Relaxed crystal structures

NiIr3Si4 (P21/m), relaxed in r2SCAN:
{"group": "P2_1/m", "cell": {"a": 5.407, "b": 3.342, "c": 12.182, "beta": 89.87}, "sites": [["Ni", "2e", 0.001, 0.25, 0.144], ["Ir", "2e", 0.0018, 0.25, 0.6551], ["Ir", "2e", 0.501, 0.25, 0.0996], ["Ir", "2e", 0.5012, 0.25, 0.6023], ["Si", "2e", 0.1775, 0.25, 0.9635], ["Si", "2e", 0.181, 0.25, 0.4645], ["Si", "2e", 0.6831, 0.25, 0.2819], ["Si", "2e", 0.6768, 0.25, 0.7866]]}

NiIr3Si3As (R3), no spin, relaxed in r2SCAN:
{"group": "R3", "cell": {"a": 6.611, "c": 8.604}, "sites": [["Ni", "3a", 0, 0, 0.144], ["Ir", "9b", 0.364, 0.4311, 0.2258], ["As", "3a", 0, 0, 0.7966], ["Si", "9b", 0.28, 0.8914, 0.0043]]}

NiIr3Si4 (R3), no spin, relaxed in r2SCAN:
{"group": "R3", "cell": {"a": 6.617, "c": 8.101}, "sites": [["Ni", "3a", 0, 0, 0.144], ["Ir", "9b", 0.3791, 0.4317, 0.2492], ["Si", "3a", 0, 0, 0.8167], ["Si", "9b", 0.2874, 0.8962, 0.0193]]}

Co3CuSi4 (R3), relaxed in r2SCAN:
{"group": "R3", "cell": {"a": 6.254, "c": 7.726}, "sites": [["Cu", "3a", 0, 0, 0.144], ["Co", "9b", 0.363, 0.4244, 0.2811], ["Si", "3a", 0, 0, 0.8352], ["Si", "9b", 0.301, 0.9003, 0.0531]]}

Fe3NiSi4 (R3), relaxed in PBEsol:
{"group": "R3", "cell": {"a": 6.225, "c": 7.709}, "sites": [["Ni", "3a", 0, 0, 0.142], ["Fe", "9b", 0.3526, 0.423, 0.2857], ["Si", "3a", 0, 0, 0.8392], ["Si", "9b", 0.2933, 0.8986, 0.056]]}

CoNi3Si4 (R3), relaxed in r2SCAN:
{"group": "R3", "cell": {"a": 6.288, "c": 7.64}, "sites": [["Co", "3a", 0, 0, 0.147], ["Ni", "9b", 0.3657, 0.4349, 0.2816], ["Si", "3a", 0, 0, 0.8468], ["Si", "9b", 0.2938, 0.8973, 0.0473]]}

Os3IrSi4 (R3), relaxed in r2SCAN:
{"group": "R3", "cell": {"a": 6.735, "c": 8.299}, "sites": [["Ir", "3a", 0, 0, 0.132], ["Os", "9b", 0.3302, 0.4132, 0.3025], ["Si", "3a", 0, 0, 0.8444], ["Si", "9b", 0.2823, 0.8909, 0.0678]]}

OsSi (P213), no spin, relaxed in r2SCAN:
{"group": "P2_13", "cell": {"a": 4.758}, "sites": [["Os", "4a", 0.1236, 0.1236, 0.1236], ["Si", "4a", 0.8355, 0.8355, 0.8355]]}

NiRh3Si4 (R3), relaxed in r2SCAN:
{"group": "R3", "cell": {"a": 6.564, "c": 8.02}, "sites": [["Ni", "3a", 0, 0, 0.144], ["Rh", "9b", 0.3656, 0.4282, 0.2728], ["Si", "3a", 0, 0, 0.8376], ["Si", "9b", 0.2882, 0.8962, 0.0389]]}

Co3NiSi4 (Pm), relaxed in r2SCAN:
{"group": "Pm", "cell": {"a": 5.325, "b": 2.937, "c": 5.902, "beta": 89.94}, "sites": [["Ni", "1a", 0, 0, 0], ["Co", "1a", 0.5004, 0, 0.1111], ["Co", "1b", 0.0082, 0.5, 0.6113], ["Co", "1b", 0.5077, 0.5, 0.5], ["Si", "1a", 0.3194, 0, 0.7423], ["Si", "1a", 0.8152, 0, 0.3708], ["Si", "1b", 0.1917, 0.5, 0.2461], ["Si", "1b", 0.6856, 0.5, 0.8651]]}

Co3NiSi4 (P21), relaxed in r2SCAN:
{"group": "P2_1", "cell": {"a": 8.792, "b": 4.402, "c": 4.398, "beta": 90.14}, "sites": [["Ni", "2a", 0.3241, 0.354, 0.6007], ["Co", "2a", 0.8221, 0.3582, 0.6023], ["Co", "2a", 0.0746, 0.1546, 0.8962], ["Co", "2a", 0.5728, 0.1457, 0.8928], ["Si", "2a", 0.4199, 0.8438, 0.5986], ["Si", "2a", 0.9254, 0.8493, 0.5945], ["Si", "2a", 0.6729, 0.6555, 0.9078], ["Si", "2a", 0.1707, 0.6607, 0.9068]]}
